Relaxed crystal structures

PdP4F12 (I-43m), relaxed in r2SCAN+rVV10:
{"group": "I-43m", "cell": {"a": 8.06}, "sites": [["Pd", "2a", 0, 0, 0], ["P", "8c", 0.1615, 0.1615, 0.1615], ["F", "24g", 0.1478, 0.1478, 0.3544]]}

CdPd3P16F48 (F-43m), relaxed in r2SCAN+rVV10:
{"group": "F-43m", "cell": {"a": 16.348}, "sites": [["Cd", "4a", 0, 0, 0], ["Pd", "4b", 0.5, 0.5, 0.5], ["Pd", "4c", 0.25, 0.25, 0.25], ["Pd", "4d", 0.75, 0.75, 0.75], ["P", "16e", 0.0882, 0.0882, 0.0882], ["P", "16e", 0.33, 0.33, 0.33], ["P", "16e", 0.5798, 0.5798, 0.5798], ["P", "16e", 0.8297, 0.8297, 0.8297], ["F", "48h", 0.0731, 0.0731, 0.675], ["F", "48h", 0.0812, 0.0812, 0.1835], ["F", "48h", 0.1766, 0.1766, 0.4252], ["F", "48h", 0.1771, 0.1771, 0.9249]]}

SrPd3P16F48 (F-43m), relaxed in r2SCAN+rVV10:
{"group": "F-43m", "cell": {"a": 16.909}, "sites": [["Sr", "4a", 0, 0, 0], ["Pd", "4b", 0.5, 0.5, 0.5], ["Pd", "4c", 0.25, 0.25, 0.25], ["Pd", "4d", 0.75, 0.75, 0.75], ["P", "16e", 0.098, 0.098, 0.098], ["P", "16e", 0.328, 0.328, 0.328], ["P", "16e", 0.5774, 0.5774, 0.5774], ["P", "16e", 0.8275, 0.8275, 0.8275], ["F", "48h", 0.071, 0.071, 0.6695], ["F", "48h", 0.0919, 0.0919, 0.1906], ["F", "48h", 0.1781, 0.1781, 0.4201], ["F", "48h", 0.1789, 0.1789, 0.9196]]}

PbPd3P16F48 (I-4m2), relaxed in r2SCAN+rVV10:
{"group": "I-4m2", "cell": {"a": 11.329, "c": 18.924}, "sites": [["Pb", "2a", 0, 0, 0], ["Pd", "2b", 0, 0, 0.5], ["Pd", "2c", 0, 0.5, 0.25], ["Pd", "2d", 0, 0.5, 0.75], ["P", "8i", 0.1631, 0, 0.4308], ["P", "8i", 0.1722, 0, 0.884], ["P", "8i", 0.3341, 0, 0.1836], ["P", "8i", 0.3423, 0, 0.6755], ["F", "8i", 0.1504, 0, 0.3485], ["F", "8i", 0.2071, 0, 0.8033], ["F", "8i", 0.3405, 0, 0.1013], ["F", "8i", 0.3658, 0, 0.594], ["F", "16j", 0.1039, 0.2442, 0.8076], ["F", "16j", 0.104, 0.2512, 0.3233], ["F", "16j", 0.1041, 0.2531, 0.5632], ["F", "16j", 0.1042, 0.2539, 0.0921]]}

Pd3GeP16F48 (R3m), relaxed in r2SCAN+rVV10:
{"group": "R3m", "cell": {"a": 11.421, "c": 60.144}, "sites": [["Pd", "3a", 0, 0, 0], ["Pd", "3a", 0, 0, 0.1168], ["Pd", "3a", 0, 0, 0.2345], ["Pd", "3a", 0, 0, 0.4893], ["Pd", "3a", 0, 0, 0.6095], ["Pd", "3a", 0, 0, 0.7455], ["Ge", "3a", 0, 0, 0.3483], ["Ge", "3a", 0, 0, 0.8994], ["P", "3a", 0, 0, 0.0792], ["P", "3a", 0, 0, 0.1969], ["P", "3a", 0, 0, 0.31], ["P", "3a", 0, 0, 0.4519], ["P", "3a", 0, 0, 0.5718], ["P", "3a", 0, 0, 0.7078], ["P", "3a", 0, 0, 0.8251], ["P", "3a", 0, 0, 0.9626], ["P", "9b", 0.1071, 0.8929, 0.1298], ["P", "9b", 0.1068, 0.8932, 0.5024], ["P", "9b", 0.1066, 0.8934, 0.759], ["P", "9b", 0.1082, 0.8918, 0.2466], ["P", "9b", 0.1081, 0.8919, 0.6218], ["P", "9b", 0.1089, 0.8911, 0.0113], ["P", "9b", 0.1111, 0.8889, 0.8751], ["P", "9b", 0.1117, 0.8883, 0.3888], ["F", "9b", 0.0687, 0.9313, 0.0663], ["F", "9b", 0.0688, 0.9312, 0.1842], ["F", "9b", 0.069, 0.931, 0.2974], ["F", "9b", 0.0687, 0.9313, 0.4391], ["F", "9b", 0.0687, 0.9313, 0.559], ["F", "9b", 0.0687, 0.9313, 0.695], ["F", "9b", 0.069, 0.931, 0.8122], ["F", "9b", 0.0688, 0.9312, 0.9498], ["F", "9b", 0.1635, 0.8365, 0.855], ["F", "9b", 0.1641, 0.8359, 0.9927], ["F", "9b", 0.1671, 0.8329, 0.2294], ["F", "9b", 0.1668, 0.8332, 0.6044], ["F", "9b", 0.1678, 0.8322, 0.1131], ["F", "9b", 0.1677, 0.8323, 0.3703], ["F", "9b", 0.1681, 0.8319, 0.486], ["F", "9b", 0.1691, 0.8309, 0.7431], ["F", "18c", 0.0265, 0.259, 0.7744], ["F", "18c", 0.0275, 0.2608, 0.5176], ["F", "18c", 0.0286, 0.2631, 0.1449], ["F", "18c", 0.0313, 0.2684, 0.6367], ["F", "18c", 0.0312, 0.2687, 0.2614], ["F", "18c", 0.0343, 0.2749, 0.0255], ["F", "18c", 0.0368, 0.2822, 0.4029], ["F", "18c", 0.0394, 0.2885, 0.8879]]}

BePd3P16F48 (F-43m), relaxed in r2SCAN:
{"group": "F-43m", "cell": {"a": 16.535}, "sites": [["Be", "4a", 0, 0, 0], ["Pd", "4b", 0.5, 0.5, 0.5], ["Pd", "4c", 0.25, 0.25, 0.25], ["Pd", "4d", 0.75, 0.75, 0.75], ["P", "16e", 0.0742, 0.0742, 0.0742], ["P", "16e", 0.3289, 0.3289, 0.3289], ["P", "16e", 0.579, 0.579, 0.579], ["P", "16e", 0.8289, 0.8289, 0.8289], ["F", "48h", 0.0672, 0.0672, 0.1684], ["F", "48h", 0.0723, 0.0723, 0.673], ["F", "48h", 0.1778, 0.1778, 0.423], ["F", "48h", 0.1778, 0.1778, 0.9229]]}

Pd3SnP16F48 (R3m), relaxed in r2SCAN+rVV10:
{"group": "R3m", "cell": {"a": 11.463, "c": 61.808}, "sites": [["Pd", "3a", 0, 0, 0], ["Pd", "3a", 0, 0, 0.1138], ["Pd", "3a", 0, 0, 0.2294], ["Pd", "3a", 0, 0, 0.4848], ["Pd", "3a", 0, 0, 0.6018], ["Pd", "3a", 0, 0, 0.744], ["Sn", "3a", 0, 0, 0.3456], ["Sn", "3a", 0, 0, 0.899], ["P", "3a", 0, 0, 0.0771], ["P", "3a", 0, 0, 0.1928], ["P", "3a", 0, 0, 0.304], ["P", "3a", 0, 0, 0.4485], ["P", "3a", 0, 0, 0.5652], ["P", "3a", 0, 0, 0.7073], ["P", "3a", 0, 0, 0.8209], ["P", "3a", 0, 0, 0.9636], ["P", "9b", 0.1064, 0.8936, 0.4975], ["P", "9b", 0.1067, 0.8933, 0.1265], ["P", "9b", 0.1074, 0.8926, 0.6142], ["P", "9b", 0.1066, 0.8934, 0.7568], ["P", "9b", 0.1084, 0.8916, 0.0109], ["P", "9b", 0.1075, 0.8925, 0.2415], ["P", "9b", 0.1125, 0.8875, 0.3872], ["P", "9b", 0.1155, 0.8845, 0.8692], ["F", "9b", 0.0685, 0.9315, 0.0646], ["F", "9b", 0.0684, 0.9316, 0.4359], ["F", "9b", 0.0685, 0.9315, 0.5527], ["F", "9b", 0.0685, 0.9315, 0.9511], ["F", "9b", 0.0685, 0.9315, 0.1804], ["F", "9b", 0.0687, 0.9313, 0.2917], ["F", "9b", 0.0685, 0.9315, 0.6949], ["F", "9b", 0.0687, 0.9313, 0.8083], ["F", "9b", 0.1616, 0.8384, 0.8483], ["F", "9b", 0.1625, 0.8375, 0.9925], ["F", "9b", 0.1675, 0.8325, 0.1104], ["F", "9b", 0.1675, 0.8325, 0.4815], ["F", "9b", 0.1673, 0.8327, 0.5978], ["F", "9b", 0.1678, 0.8322, 0.2253], ["F", "9b", 0.1681, 0.8319, 0.741], ["F", "9b", 0.1699, 0.8301, 0.3696], ["F", "18c", 0.0275, 0.26, 0.5123], ["F", "18c", 0.0275, 0.2603, 0.7716], ["F", "18c", 0.028, 0.2612, 0.1413], ["F", "18c", 0.0295, 0.2649, 0.2561], ["F", "18c", 0.0289, 0.4105, 0.5475], ["F", "18c", 0.0297, 0.2644, 0.6289], ["F", "18c", 0.0347, 0.275, 0.0246], ["F", "18c", 0.0366, 0.2812, 0.4011]]}

ZnPd3P16F48 (F-43m), relaxed in r2SCAN+rVV10:
{"group": "F-43m", "cell": {"a": 16.175}, "sites": [["Zn", "4a", 0, 0, 0], ["Pd", "4b", 0.5, 0.5, 0.5], ["Pd", "4c", 0.25, 0.25, 0.25], ["Pd", "4d", 0.75, 0.75, 0.75], ["P", "16e", 0.0821, 0.0821, 0.0821], ["P", "16e", 0.3306, 0.3306, 0.3306], ["P", "16e", 0.5805, 0.5805, 0.5805], ["P", "16e", 0.8304, 0.8304, 0.8304], ["F", "48h", 0.0737, 0.0737, 0.6766], ["F", "48h", 0.0749, 0.0749, 0.1784], ["F", "48h", 0.1763, 0.1763, 0.4267], ["F", "48h", 0.1765, 0.1765, 0.9265]]}

CaPd3P16F48 (R3m), relaxed in r2SCAN+rVV10:
{"group": "R3m", "cell": {"a": 11.794, "c": 27.422}, "sites": [["Ca", "3a", 0, 0, 0], ["Pd", "3a", 0, 0, 0.1991], ["Pd", "3a", 0, 0, 0.4601], ["Pd", "3a", 0, 0, 0.7175], ["P", "3a", 0, 0, 0.1193], ["P", "3a", 0, 0, 0.3777], ["P", "3a", 0, 0, 0.6352], ["P", "3a", 0, 0, 0.8968], ["P", "9b", 0.2011, 0.7989, 0.6462], ["P", "9b", 0.2287, 0.7713, 0.1536], ["P", "9b", 0.2294, 0.7706, 0.896], ["P", "9b", 0.2296, 0.7704, 0.4134], ["F", "9b", 0.1657, 0.8343, 0.5959], ["F", "9b", 0.1673, 0.8327, 0.3802], ["F", "9b", 0.1713, 0.8287, 0.1155], ["F", "9b", 0.1706, 0.8294, 0.8601], ["F", "9b", 0.2668, 0.7332, 0.0162], ["F", "9b", 0.2668, 0.7332, 0.2735], ["F", "9b", 0.2672, 0.7328, 0.5334], ["F", "9b", 0.2678, 0.7322, 0.7541], ["F", "18c", 0.0124, 0.4073, 0.3375], ["F", "18c", 0.1039, 0.4071, 0.1859], ["F", "18c", 0.108, 0.4159, 0.9294], ["F", "18c", 0.1078, 0.4166, 0.4471]]}

MgPd3P16F48 (F-43m), relaxed in r2SCAN+rVV10:
{"group": "F-43m", "cell": {"a": 16.33}, "sites": [["Mg", "4a", 0, 0, 0], ["Pd", "4b", 0.5, 0.5, 0.5], ["Pd", "4c", 0.25, 0.25, 0.25], ["Pd", "4d", 0.75, 0.75, 0.75], ["P", "16e", 0.0874, 0.0874, 0.0874], ["P", "16e", 0.3301, 0.3301, 0.3301], ["P", "16e", 0.5799, 0.5799, 0.5799], ["P", "16e", 0.8298, 0.8298, 0.8298], ["F", "48h", 0.0731, 0.0731, 0.6751], ["F", "48h", 0.0804, 0.0804, 0.1828], ["F", "48h", 0.1766, 0.1766, 0.4253], ["F", "48h", 0.1771, 0.1771, 0.925]]}
